Relaxed structures from a DFT study of Ti on Hf's site in free-standing monolayer 1T-HfSe2

They can include metastable forms and reference structures, such as a clean host or a free molecule. Learned potentials proposed many of the starting structures, and made any amorphous part.

A slab (Hf35Se72Ti, charge -1, net moment 1 μB), relaxed in r2SCAN+rVV10:
108
Lattice="22.5286 0 0 -11.2643 19.5103 0 0 0 19" pbc="T T F"
Se 9.38 1.077 7.946
Se 13.142 1.077 7.939
Se 16.903 1.076 7.926
Se 20.686 1.06 7.921
Se 0.01 4.33 7.945
Se 7.504 4.332 7.941
Se 11.264 4.332 7.933
Se 15.024 4.333 7.926
Se 18.793 4.33 7.936
Se 5.625 7.587 7.946
Se 9.384 7.589 7.934
Se 13.145 7.589 7.929
Se 16.907 7.59 7.94
Se 7.505 10.842 7.941
Se 11.265 10.845 7.931
Se 15.025 10.849 7.942
Se 5.628 14.093 7.947
Se 9.385 14.097 7.931
Se 13.144 14.115 7.945
Se 3.754 17.338 7.945
Se 7.505 17.338 7.922
Se 11.253 17.383 7.947
Se 1.832 1.064 7.982
Se 5.612 1.074 7.957
Se 3.743 4.327 7.954
Se -1.867 7.585 7.953
Se 1.871 7.583 7.957
Se -3.749 10.844 7.953
Se -0.002 10.838 7.96
Se 3.749 10.84 7.953
Se -5.631 14.103 7.958
Se -1.881 14.091 7.962
Se 1.874 14.09 7.956
Se -3.765 17.339 7.961
Se -0.004 17.337 7.953
Se -7.514 17.355 7.952
Ti 0.002 -0.001 9.499
Hf 7.486 0.001 9.508
Hf 11.265 0 9.5
Hf 15.043 0.001 9.493
Hf 18.834 0.008 9.47
Hf 1.85 3.211 9.523
Hf 5.611 3.238 9.496
Hf 9.381 3.248 9.49
Hf 13.151 3.248 9.485
Hf 16.922 3.244 9.468
Hf 20.694 3.17 9.492
Hf -3.735 6.472 9.497
Hf -0.006 6.475 9.523
Hf 3.745 6.487 9.506
Hf 7.505 6.499 9.492
Hf 11.269 6.505 9.482
Hf 15.032 6.504 9.48
Hf -1.883 9.744 9.518
Hf 1.874 9.746 9.513
Hf -5.632 9.755 9.499
Hf 5.632 9.755 9.501
Hf 9.39 9.764 9.488
Hf 13.148 9.768 9.482
Hf -7.528 13.038 9.502
Hf -3.767 13.008 9.519
Hf -0.004 13.006 9.517
Hf 3.759 13.011 9.509
Hf 7.521 13.023 9.494
Hf 11.269 13.035 9.477
Hf -9.429 16.339 9.509
Hf -5.659 16.268 9.53
Hf -1.887 16.263 9.515
Hf 1.882 16.262 9.51
Hf 5.651 16.272 9.504
Hf 9.411 16.301 9.482
Hf -7.57 19.503 9.531
Se 11.269 2.173 11.047
Se 15.03 2.173 11.039
Se 18.779 2.156 11.047
Se 9.391 5.421 11.044
Se 13.146 5.42 11.037
Se 16.896 5.407 11.042
Se 7.516 8.671 11.048
Se 11.268 8.672 11.039
Se 15.015 8.667 11.045
Se 9.394 11.927 11.044
Se 13.133 11.925 11.047
Se 7.522 15.184 11.048
Se 5.653 18.437 11.043
Se 9.433 18.448 11.018
Se 0.01 2.127 11.054
Se 3.76 2.172 11.079
Se 7.511 2.173 11.055
Se -1.88 5.397 11.055
Se 1.879 5.414 11.07
Se 5.637 5.418 11.054
Se -3.761 8.662 11.057
Se 0 8.666 11.069
Se 3.76 8.668 11.06
Se -5.642 11.921 11.059
Se -1.88 11.922 11.07
Se 1.88 11.922 11.066
Se 5.64 11.925 11.055
Se -7.527 15.181 11.063
Se -3.759 15.178 11.073
Se 0.001 15.178 11.067
Se 3.761 15.179 11.06
Se 11.257 15.18 11.056
Se -5.638 18.434 11.074
Se -1.878 18.433 11.061
Se 1.884 18.434 11.054
Se -9.422 18.451 11.078

A slab (Hf35Se72Ti, charge -1, net moment 1 μB), relaxed in HSE06:
108
Lattice="22.623 0 0 -11.3115 19.5921 0 0 0 19" pbc="T T F"
Se 9.42 1.083 7.946
Se 13.195 1.082 7.938
Se 16.966 1.085 7.924
Se 20.757 1.076 7.927
Se 7.536 4.351 7.942
Se 11.31 4.351 7.933
Se 15.084 4.353 7.927
Se 18.87 4.352 7.942
Se 5.647 7.618 7.947
Se 9.423 7.619 7.932
Se 13.199 7.619 7.928
Se 16.978 7.621 7.943
Se 7.534 10.886 7.937
Se 11.312 10.885 7.924
Se 15.09 10.891 7.94
Se 9.422 14.149 7.921
Se 5.65 14.151 7.943
Se 13.203 14.166 7.938
Se -0.004 17.411 7.95
Se 3.769 17.41 7.942
Se 7.532 17.411 7.917
Se 11.307 17.439 7.929
Se 1.85 1.072 7.985
Se 5.64 1.082 7.959
Se 0.013 4.349 7.956
Se 3.757 4.346 7.96
Se -1.874 7.616 7.957
Se 1.878 7.614 7.962
Se -3.763 10.887 7.953
Se -0.001 10.882 7.961
Se 3.764 10.883 7.952
Se -1.887 14.149 7.958
Se 1.882 14.148 7.953
Se -5.653 14.161 7.953
Se -7.54 17.43 7.952
Se -3.779 17.412 7.959
Ti 0.001 0 9.498
Hf 7.519 0.001 9.507
Hf 11.312 0 9.5
Hf 15.105 0.001 9.493
Hf 18.909 0.006 9.464
Hf 1.853 3.219 9.538
Hf 20.784 3.181 9.501
Hf 5.636 3.255 9.499
Hf 9.42 3.263 9.492
Hf 13.204 3.262 9.485
Hf 16.99 3.26 9.471
Hf -3.752 6.499 9.503
Hf -0.005 6.504 9.532
Hf 3.76 6.512 9.51
Hf 7.536 6.528 9.493
Hf 11.315 6.532 9.483
Hf 15.093 6.531 9.482
Hf -5.656 9.796 9.5
Hf -1.889 9.785 9.52
Hf 1.884 9.787 9.517
Hf 5.656 9.796 9.501
Hf 9.428 9.805 9.483
Hf 13.201 9.808 9.48
Hf -7.56 13.093 9.498
Hf -3.782 13.062 9.516
Hf -0.003 13.06 9.515
Hf 3.776 13.064 9.508
Hf 7.553 13.079 9.491
Hf 11.316 13.088 9.469
Hf -5.68 16.333 9.528
Hf -1.894 16.33 9.513
Hf 1.89 16.33 9.507
Hf 5.674 16.338 9.503
Hf -9.474 16.411 9.497
Hf 9.456 16.373 9.463
Hf -7.596 19.586 9.535
Se 11.316 2.182 11.049
Se 15.09 2.181 11.041
Se 18.851 2.163 11.047
Se 9.43 5.444 11.046
Se 13.199 5.443 11.04
Se 16.963 5.431 11.047
Se 7.549 8.71 11.049
Se 11.313 8.71 11.039
Se 15.075 8.705 11.047
Se 9.434 11.977 11.039
Se 13.186 11.975 11.043
Se 7.556 15.248 11.041
Se 11.3 15.242 11.043
Se 5.672 18.512 11.041
Se 9.462 18.522 11.014
Se 0.004 2.152 11.069
Se 3.779 2.181 11.083
Se 7.544 2.182 11.058
Se -1.892 5.425 11.062
Se 1.889 5.442 11.08
Se 5.662 5.442 11.059
Se -3.778 8.701 11.06
Se 0 8.707 11.076
Se 3.777 8.707 11.064
Se -5.666 11.972 11.057
Se -1.888 11.973 11.07
Se 1.888 11.974 11.067
Se 5.664 11.976 11.054
Se -7.559 15.241 11.057
Se -3.773 15.239 11.071
Se 0.001 15.241 11.066
Se 3.775 15.241 11.059
Se -9.446 18.516 11.07
Se -5.657 18.507 11.075
Se -1.885 18.509 11.061
Se 1.89 18.509 11.054

A slab (Hf35Se72Ti, charge -2, net moment 2 μB), relaxed in r2SCAN+rVV10:
108
Lattice="22.5286 0 0 -11.2643 19.5103 0 0 0 19" pbc="T T F"
Se 1.856 1.072 7.926
Se 5.621 1.076 7.937
Se 9.384 1.076 7.941
Se 13.145 1.076 7.942
Se 16.908 1.075 7.939
Se 20.671 1.072 7.928
Se 0 4.328 7.941
Se 3.743 4.33 7.937
Se 7.506 4.333 7.93
Se 11.265 4.332 7.931
Se 15.023 4.333 7.93
Se 18.787 4.33 7.937
Se -1.868 7.585 7.949
Se 1.869 7.585 7.949
Se 5.624 7.589 7.94
Se 9.384 7.59 7.93
Se 13.145 7.589 7.93
Se 16.905 7.589 7.94
Se 7.505 10.846 7.941
Se 11.265 10.844 7.931
Se 15.025 10.846 7.941
Se 9.385 14.105 7.939
Se 13.143 14.105 7.939
Se -7.516 17.346 7.943
Se 7.517 17.347 7.944
Se 11.263 17.366 7.93
Se -3.748 10.843 7.952
Se 0 10.839 7.96
Se 3.75 10.843 7.953
Se -5.63 14.099 7.95
Se -1.878 14.091 7.96
Se 1.879 14.092 7.961
Se 5.63 14.1 7.951
Se -3.761 17.337 7.95
Se 0.001 17.336 7.953
Se 3.762 17.337 7.952
Ti 0 0.001 9.5
Hf 3.662 0.001 9.499
Hf 7.47 0 9.5
Hf 11.265 0 9.499
Hf 15.06 0.001 9.5
Hf 18.867 0.001 9.502
Hf -1.83 3.17 9.5
Hf 1.831 3.172 9.497
Hf 5.602 3.234 9.474
Hf 9.376 3.242 9.482
Hf 13.152 3.242 9.483
Hf 16.925 3.236 9.474
Hf -3.734 6.468 9.497
Hf 0.001 6.469 9.521
Hf 3.736 6.469 9.498
Hf 7.496 6.498 9.482
Hf 11.265 6.504 9.48
Hf 15.034 6.5 9.482
Hf -1.88 9.74 9.515
Hf 1.88 9.741 9.514
Hf -5.631 9.755 9.498
Hf 5.632 9.755 9.499
Hf 9.385 9.769 9.483
Hf 13.145 9.771 9.482
Hf -7.529 13.042 9.5
Hf -3.768 13.012 9.516
Hf 0 13.007 9.517
Hf 3.769 13.012 9.516
Hf 7.53 13.041 9.499
Hf 11.263 13.042 9.475
Hf -9.434 16.339 9.5
Hf -5.662 16.277 9.522
Hf -1.889 16.268 9.515
Hf 1.888 16.268 9.517
Hf 5.662 16.277 9.523
Hf 9.43 16.34 9.504
Se 7.503 2.174 11.047
Se 11.265 2.175 11.046
Se 15.026 2.175 11.048
Se 5.635 5.411 11.047
Se 9.387 5.419 11.037
Se 13.143 5.42 11.037
Se 16.895 5.411 11.047
Se 7.516 8.668 11.045
Se 11.265 8.672 11.037
Se 15.014 8.668 11.045
Se 9.396 11.925 11.048
Se 13.134 11.925 11.048
Se 0.002 2.146 11.071
Se 3.749 2.165 11.055
Se 18.78 2.166 11.056
Se -1.878 5.407 11.059
Se 1.879 5.406 11.059
Se -3.76 8.665 11.056
Se 0.001 8.666 11.067
Se 3.76 8.665 11.056
Se -5.64 11.921 11.057
Se -1.88 11.921 11.067
Se 1.88 11.921 11.067
Se 5.641 11.922 11.057
Se -7.521 15.18 11.06
Se -3.758 15.177 11.068
Se 0 15.178 11.068
Se 3.76 15.177 11.069
Se 7.522 15.18 11.061
Se 11.265 15.18 11.057
Se -9.406 18.438 11.072
Se -5.643 18.435 11.06
Se -1.88 18.434 11.057
Se 1.88 18.435 11.058
Se 5.643 18.435 11.062
Se 9.408 18.438 11.074

A slab (Hf35Se72Ti, charge -2, net moment 2 μB), relaxed in HSE06:
108
Lattice="22.623 0 0 -11.3115 19.5921 0 0 0 19" pbc="T T F"
Se 1.869 1.077 7.923
Se 5.647 1.073 7.942
Se 9.423 1.079 7.937
Se 13.197 1.078 7.934
Se 16.976 1.072 7.928
Se 20.759 1.073 7.915
Se 0.002 4.361 7.906
Se 3.773 4.355 7.92
Se 7.539 4.352 7.931
Se 11.31 4.351 7.931
Se 15.081 4.353 7.922
Se 18.855 4.355 7.911
Se -1.883 7.626 7.925
Se 1.886 7.624 7.931
Se 5.656 7.624 7.932
Se 9.425 7.624 7.937
Se 13.195 7.624 7.928
Se 16.968 7.626 7.93
Se -3.771 10.891 7.948
Se 0.001 10.888 7.948
Se 3.771 10.889 7.948
Se 1.886 14.152 7.949
Se 7.542 10.891 7.952
Se 11.311 10.891 7.952
Se 15.082 10.894 7.952
Se -5.659 14.159 7.961
Se -1.887 14.154 7.956
Se 5.659 14.156 7.958
Se 9.43 14.163 7.964
Se 13.195 14.167 7.971
Se -7.554 17.403 7.964
Se -3.78 17.405 7.961
Se -0.002 17.406 7.953
Se 3.779 17.404 7.952
Se 7.555 17.402 7.954
Se 11.312 17.448 7.993
Hf 20.761 3.216 9.45
Ti 0 -0.002 9.5
Hf 3.672 -0.002 9.505
Hf 7.507 -0.001 9.506
Hf 11.312 0 9.5
Hf 15.116 0.001 9.495
Hf 18.951 0.002 9.495
Hf 1.863 3.217 9.455
Hf 5.639 3.245 9.475
Hf 16.984 3.248 9.46
Hf 9.422 3.254 9.484
Hf 13.203 3.255 9.479
Hf -0.001 6.513 9.489
Hf 3.762 6.513 9.488
Hf 7.537 6.523 9.49
Hf 11.314 6.526 9.489
Hf 15.088 6.525 9.483
Hf 18.861 6.512 9.481
Hf -5.655 9.796 9.5
Hf -1.887 9.793 9.5
Hf 1.885 9.793 9.499
Hf 5.656 9.796 9.501
Hf 9.427 9.799 9.503
Hf 13.199 9.799 9.5
Hf -7.549 13.08 9.518
Hf -3.776 13.068 9.517
Hf -0.002 13.066 9.512
Hf 3.775 13.07 9.512
Hf 7.549 13.078 9.514
Hf 11.313 13.078 9.512
Hf -5.672 16.345 9.539
Hf -1.891 16.338 9.521
Hf 1.89 16.338 9.517
Hf 5.673 16.347 9.525
Hf 9.449 16.374 9.545
Hf -9.449 16.376 9.551
Se -0.001 2.144 11.007
Se 3.756 2.19 11.045
Se 7.533 2.189 11.049
Se 11.314 2.187 11.047
Se 15.093 2.188 11.039
Se 18.866 2.189 11.036
Se -1.884 5.425 11.029
Se 1.882 5.429 11.037
Se 5.653 5.435 11.044
Se 13.2 5.438 11.044
Se 16.97 5.434 11.039
Se -3.771 8.699 11.047
Se 0 8.702 11.049
Se 9.426 5.44 11.052
Se 3.77 8.702 11.05
Se 7.541 8.703 11.054
Se 11.311 8.704 11.053
Se 15.083 8.701 11.052
Se -5.657 11.967 11.07
Se -1.884 11.968 11.072
Se 1.886 11.969 11.065
Se 5.656 11.969 11.07
Se 9.426 11.968 11.07
Se 13.195 11.967 11.075
Se -7.543 15.238 11.088
Se -3.77 15.24 11.078
Se 0.002 15.241 11.07
Se 3.772 15.241 11.07
Se 7.539 15.238 11.081
Se 11.31 15.231 11.094
Se -9.447 18.519 11.086
Se -5.665 18.52 11.072
Se -1.885 18.514 11.066
Se 1.889 18.513 11.064
Se 5.665 18.52 11.058
Se 9.443 18.515 11.077

A slab (Hf35Se72Ti, charge -2), relaxed in HSE06:
108
Lattice="22.623 0 0 -11.3115 19.5921 0 0 0 19" pbc="T T F"
Se 20.805 1.047 7.912
Se 5.627 1.076 7.943
Se 9.416 1.083 7.948
Se 13.201 1.081 7.937
Se 16.985 1.077 7.93
Se 0.002 4.347 7.922
Se 3.758 4.344 7.944
Se 7.534 4.348 7.94
Se 15.092 4.349 7.925
Se 18.872 4.344 7.931
Se 11.312 4.352 7.938
Se -1.88 7.615 7.949
Se 1.879 7.614 7.949
Se 5.648 7.618 7.947
Se 9.424 7.62 7.939
Se 13.2 7.621 7.939
Se 16.977 7.619 7.938
Se -3.77 10.89 7.95
Se 7.538 10.891 7.946
Se 11.313 10.894 7.938
Se 15.082 10.897 7.948
Se 5.657 14.156 7.947
Se 9.428 14.165 7.942
Se 13.194 14.182 7.941
Se -7.558 17.426 7.94
Se -0.006 17.412 7.948
Se 3.775 17.412 7.947
Se 7.547 17.416 7.92
Se 1.811 1.064 7.974
Se -0.004 10.884 7.957
Se 3.765 10.886 7.952
Se -5.664 14.166 7.962
Se -1.893 14.153 7.957
Se 1.882 14.151 7.956
Se -3.789 17.414 7.962
Se 11.294 17.492 7.973
Ti -0.002 0.004 9.501
Hf 7.502 0.002 9.509
Hf 11.311 0 9.501
Hf 18.936 0.009 9.482
Hf 1.858 3.216 9.501
Hf 5.623 3.239 9.495
Hf 17.004 3.245 9.469
Hf 20.774 3.183 9.483
Hf 9.419 3.255 9.491
Hf 13.212 3.255 9.486
Hf -3.747 6.497 9.496
Hf -0.007 6.486 9.513
Hf 3.757 6.509 9.503
Hf 7.535 6.519 9.494
Hf 11.321 6.528 9.489
Hf 15.101 6.526 9.486
Hf -5.656 9.797 9.503
Hf -1.892 9.783 9.516
Hf 1.876 9.784 9.511
Hf 5.656 9.796 9.502
Hf 9.435 9.809 9.493
Hf 13.203 9.81 9.49
Hf -3.79 13.067 9.518
Hf -0.01 13.065 9.516
Hf 3.776 13.073 9.509
Hf 7.554 13.083 9.501
Hf 11.319 13.106 9.492
Hf 15.058 13.096 9.509
Hf -5.692 16.346 9.536
Hf -1.901 16.337 9.517
Hf 1.892 16.337 9.512
Hf -9.461 16.408 9.52
Hf 5.689 16.353 9.509
Hf 9.455 16.375 9.499
Hf -7.623 19.582 9.521
Hf 3.809 19.589 9.493
Se 0.019 2.099 11.03
Se 15.1 2.178 11.041
Se 9.429 5.441 11.048
Se 13.204 5.439 11.047
Se 16.975 5.426 11.043
Se 11.315 8.708 11.047
Se 9.501 18.528 11.028
Se 3.764 2.176 11.083
Se 7.536 2.18 11.056
Se 11.317 2.18 11.054
Se 18.871 2.166 11.063
Se -1.881 5.409 11.063
Se 1.883 5.426 11.061
Se 5.655 5.435 11.057
Se -3.771 8.695 11.057
Se -0.002 8.698 11.067
Se 3.773 8.701 11.059
Se 7.546 8.706 11.052
Se 15.081 8.702 11.056
Se -5.666 11.974 11.068
Se -1.888 11.972 11.067
Se 1.887 11.972 11.065
Se 5.663 11.974 11.057
Se 9.432 11.978 11.055
Se 13.191 11.977 11.056
Se -7.561 15.249 11.073
Se -3.78 15.244 11.079
Se 0 15.241 11.065
Se 3.777 15.245 11.063
Se 7.554 15.248 11.058
Se 11.309 15.246 11.081
Se -9.496 18.547 11.088
Se -5.673 18.515 11.073
Se -1.89 18.511 11.066
Se 1.896 18.509 11.054
Se 5.685 18.516 11.059

A slab (Hf35Se72Ti, charge +2), relaxed in HSE06:
108
Lattice="22.623 0 0 -11.3115 19.5921 0 0 0 19" pbc="T T F"
Se 5.66 1.116 7.774
Se -7.556 17.286 7.848
Se -3.742 17.417 7.846
Se 1.671 1.14 7.912
Se 9.412 1.095 7.899
Se 13.198 1.096 7.941
Se -0.072 4.407 7.904
Se 3.763 4.387 7.866
Se 7.52 4.359 7.912
Se 11.292 4.356 7.937
Se 18.797 4.374 7.928
Se -1.91 7.635 7.91
Se 5.662 7.646 7.929
Se 16.941 7.605 7.922
Se 1.89 7.65 7.899
Se 15.068 10.824 7.923
Se -3.774 10.863 7.899
Se 0.02 10.9 7.895
Se 3.799 10.916 7.932
Se 13.181 14.005 7.915
Se -5.657 14.083 7.886
Se -1.858 14.15 7.875
Se 1.924 14.172 7.92
Se 0.03 17.43 7.904
Se 16.98 1.096 7.997
Se 20.669 1.153 7.969
Se 15.06 4.355 7.956
Se 9.413 7.625 7.955
Se 13.175 7.611 7.959
Se 7.569 10.933 7.982
Se 11.298 10.883 7.999
Se 5.715 14.194 7.993
Se 3.829 17.436 7.968
Se 9.479 14.283 8.11
Se 7.676 17.43 8.107
Se 11.555 17.677 8.523
Hf 3.801 0.034 9.185
Hf 1.888 3.338 9.374
Hf 5.64 3.286 9.444
Hf 0.008 6.587 9.445
Hf -1.862 9.818 9.446
Hf -3.722 13.053 9.422
Hf -5.587 16.308 9.362
Hf -1.861 16.322 9.433
Hf -3.768 19.587 9.426
Hf 11.303 0.007 9.477
Hf 15.055 0.025 9.526
Ti -0.269 0.467 9.513
Hf 9.401 3.263 9.48
Hf 13.163 3.273 9.508
Hf 16.915 3.286 9.546
Hf -1.984 3.438 9.505
Hf 7.528 6.535 9.497
Hf 11.287 6.513 9.515
Hf 15.05 6.52 9.522
Hf -3.803 6.585 9.489
Hf 3.761 6.566 9.465
Hf 13.178 9.749 9.546
Hf -5.634 9.756 9.482
Hf 1.894 9.828 9.469
Hf 5.652 9.806 9.502
Hf 9.417 9.772 9.542
Hf -7.451 12.902 9.488
Hf 0.026 13.073 9.454
Hf 3.784 13.081 9.499
Hf -9.214 15.957 9.497
Hf 1.887 16.339 9.482
Hf 18.788 0.033 9.644
Hf 11.291 12.991 9.625
Hf 7.543 13.056 9.562
Hf 5.645 16.35 9.554
Hf 9.38 16.315 9.828
Se -9.772 18.416 10.493
Se 3.697 2.07 10.904
Se -5.79 18.518 10.888
Se 7.479 2.147 10.996
Se 11.271 2.168 11.046
Se 1.871 5.447 11.004
Se 5.612 5.408 11.022
Se -3.749 8.728 11.048
Se 0.005 8.736 11.022
Se 3.761 8.716 11.041
Se -5.595 11.951 11.045
Se -1.869 11.988 11.009
Se 1.888 11.992 11.037
Se -3.76 15.243 10.977
Se -0.002 15.249 11.019
Se -1.94 18.5 10.999
Se 15.046 2.19 11.088
Se -0.024 2.277 11.053
Se 18.834 2.271 11.103
Se 9.391 5.421 11.056
Se 13.172 5.435 11.076
Se -1.881 5.513 11.067
Se 16.961 5.477 11.069
Se 7.513 8.689 11.073
Se 11.299 8.682 11.095
Se 15.102 8.7 11.067
Se 9.41 11.942 11.137
Se 13.257 11.933 11.09
Se 5.652 11.986 11.083
Se -7.406 15.171 11.071
Se 3.769 15.254 11.073
Se 1.853 18.509 11.054
Se 5.619 18.524 11.137
Se 9.484 18.71 11.109
Se 7.507 15.239 11.226
Se 11.433 15.176 11.151

A slab (Hf35Se72Ti, charge +1, net moment 1 μB), relaxed in HSE06:
108
Lattice="22.623 0 0 -11.3115 19.5921 0 0 0 19" pbc="T T F"
Se 20.915 0.464 7.847
Se 16.966 7.596 7.834
Se -3.768 10.883 7.83
Se 15.068 10.89 7.84
Se 10.815 17.997 7.846
Se 9.417 1.089 7.938
Se 13.206 1.077 7.912
Se 7.526 4.344 7.947
Se 11.314 4.345 7.906
Se 15.111 4.324 7.893
Se -1.856 7.594 7.87
Se 1.92 7.594 7.9
Se 5.659 7.612 7.93
Se 9.423 7.628 7.905
Se 13.197 7.619 7.877
Se 0.024 10.884 7.859
Se 3.78 10.877 7.901
Se 7.542 10.904 7.903
Se 11.308 10.928 7.893
Se -5.658 14.185 7.886
Se -1.872 14.17 7.866
Se 1.892 14.155 7.905
Se 5.632 14.151 7.94
Se -0.005 17.424 7.909
Se 3.753 17.397 7.945
Se -3.778 17.45 7.913
Se 17.032 1.038 7.957
Se 5.622 1.077 8.004
Se -0.032 4.284 8.018
Se 3.758 4.331 7.987
Se 18.968 4.269 7.963
Se 9.428 14.252 7.954
Se 13.203 14.292 7.985
Se 7.411 17.348 7.999
Se -7.62 17.409 8.045
Se 1.859 1.079 8.1
Hf 11.31 6.53 9.444
Hf 15.071 6.514 9.434
Hf 0.071 6.588 9.445
Hf 18.82 6.567 9.385
Hf -5.65 9.792 9.388
Hf -1.873 9.802 9.38
Hf 1.909 9.817 9.448
Hf 13.18 9.794 9.436
Hf 15.109 13.003 9.4
Hf -3.755 13.063 9.387
Hf -0.006 13.056 9.426
Hf 7.516 0.024 9.528
Hf 11.292 0.006 9.484
Hf 16.984 3.236 9.463
Hf 5.663 3.258 9.533
Hf 9.434 3.267 9.482
Hf 13.207 3.258 9.457
Hf 3.795 6.514 9.519
Hf 7.552 6.534 9.483
Hf 5.66 9.786 9.475
Hf 9.432 9.812 9.454
Hf 3.76 13.055 9.476
Hf 7.522 13.052 9.462
Hf 11.304 13.099 9.464
Hf -1.854 16.337 9.461
Hf 1.872 16.321 9.484
Hf -5.562 16.359 9.471
Hf 3.743 19.58 9.474
Hf 3.703 0.014 9.61
Hf 1.904 3.243 9.583
Hf 5.595 16.298 9.567
Hf 9.312 16.37 9.599
Hf 7.509 19.491 9.604
Hf -1.842 3.482 9.733
Ti 0.069 0.06 9.805
Hf -9.184 16.235 9.784
Se 18.892 2.141 11.023
Se 11.331 2.185 11.032
Se 15.099 2.179 11.024
Se 13.214 5.448 11.002
Se 9.452 5.456 11.03
Se 16.987 5.453 10.977
Se -3.77 8.71 10.951
Se -0.018 8.723 10.992
Se 3.771 8.733 11.032
Se 7.56 8.726 11.025
Se 11.325 8.72 11.002
Se 15.101 8.714 10.959
Se -5.64 11.953 10.96
Se -1.899 11.955 10.963
Se 1.853 11.953 11.014
Se 5.66 11.975 11.03
Se 9.436 11.993 11.017
Se 13.216 11.978 10.984
Se -3.756 15.203 11.006
Se -0.031 15.212 11.021
Se 11.292 15.298 11.019
Se -1.865 18.488 11.041
Se 1.881 18.502 11.04
Se 7.565 2.189 11.078
Se 1.884 5.493 11.074
Se 5.679 5.46 11.071
Se -1.892 5.579 11.111
Se -7.397 15.137 11.148
Se 3.688 15.188 11.078
Se 7.487 15.21 11.099
Se -5.612 18.476 11.088
Se 5.594 18.472 11.105
Se -0.031 2.206 11.157
Se 3.789 2.196 11.153
Se -9.422 18.441 11.17
Se 9.398 18.491 11.165

A slab (Hf35Se72Ti, charge +1, net moment 1 μB), relaxed in HSE06:
108
Lattice="22.623 0 0 -11.3115 19.5921 0 0 0 19" pbc="T T F"
Se 5.681 1.119 7.761
Se 1.739 1.174 7.846
Se -7.542 17.271 7.84
Se 9.416 1.095 7.908
Se 20.608 1.176 7.923
Se -0.075 4.414 7.896
Se 3.76 4.402 7.871
Se 7.527 4.363 7.908
Se 11.295 4.358 7.945
Se 18.794 4.393 7.936
Se -1.907 7.642 7.923
Se 16.938 7.615 7.935
Se 1.88 7.656 7.904
Se 5.664 7.657 7.93
Se 15.07 10.826 7.933
Se -3.771 10.867 7.916
Se 0.018 10.904 7.913
Se 3.793 10.921 7.942
Se 13.185 14 7.917
Se -5.649 14.083 7.9
Se -1.856 14.153 7.895
Se 1.922 14.177 7.94
Se -3.734 17.416 7.857
Se 0.033 17.429 7.921
Se 13.191 1.097 7.955
Se 16.957 1.102 8.001
Se 15.056 4.361 7.962
Se 9.416 7.628 7.957
Se 13.176 7.613 7.967
Se 7.567 10.937 7.987
Se 11.299 10.882 8.002
Se 5.707 14.2 8.007
Se 3.826 17.435 7.98
Se 9.475 14.286 8.122
Se 7.679 17.412 8.113
Se 11.56 17.659 8.526
Hf 3.783 0.05 9.141
Hf 7.54 0.003 9.434
Hf 1.827 3.273 9.379
Hf 5.615 3.294 9.422
Hf -3.722 13.056 9.441
Hf -5.587 16.322 9.375
Hf 11.317 0.011 9.491
Hf 15.093 0.027 9.54
Ti 22.363 0.445 9.5
Hf 9.394 3.262 9.482
Hf 13.167 3.267 9.515
Hf 16.925 3.28 9.537
Hf -1.963 3.401 9.502
Hf 3.743 6.535 9.457
Hf 7.521 6.537 9.489
Hf 11.288 6.512 9.519
Hf 15.057 6.52 9.53
Hf -3.791 6.568 9.498
Hf 0.01 6.573 9.466
Hf -5.629 9.75 9.496
Hf -1.862 9.812 9.465
Hf 1.9 9.823 9.482
Hf 5.644 9.798 9.507
Hf 9.413 9.777 9.542
Hf -7.449 12.903 9.495
Hf 0.03 13.072 9.473
Hf 3.791 13.089 9.515
Hf -9.209 15.955 9.499
Hf -1.86 16.329 9.452
Hf 1.892 16.348 9.507
Hf 18.874 0.056 9.623
Hf 13.177 9.753 9.55
Hf 11.283 13.001 9.621
Hf 7.54 13.064 9.563
Hf 5.655 16.377 9.577
Hf 9.379 16.341 9.861
Se -9.763 18.408 10.475
Se 3.709 2.057 10.888
Se -5.796 18.528 10.877
Se 7.475 2.158 10.991
Se 5.614 5.406 11.018
Se 1.881 5.458 11.001
Se 0.007 8.736 11.035
Se 3.767 8.718 11.043
Se -1.868 11.989 11.026
Se -3.759 15.246 10.991
Se -0.001 15.251 11.037
Se -1.943 18.506 11.009
Se 11.27 2.176 11.054
Se 15.051 2.2 11.095
Se -0.01 2.334 11.078
Se 18.837 2.274 11.107
Se 9.387 5.426 11.055
Se 13.17 5.439 11.082
Se -1.891 5.514 11.065
Se 16.958 5.476 11.075
Se -3.752 8.732 11.06
Se 7.515 8.687 11.074
Se 11.297 8.685 11.097
Se 15.098 8.702 11.076
Se 9.41 11.941 11.139
Se 13.255 11.934 11.092
Se -5.598 11.955 11.058
Se 1.89 11.991 11.051
Se 5.656 11.986 11.089
Se -7.401 15.172 11.078
Se 3.77 15.256 11.089
Se 1.849 18.515 11.067
Se 5.619 18.537 11.129
Se 7.503 15.232 11.239
Se 11.441 15.167 11.158
Se 9.425 18.673 11.157
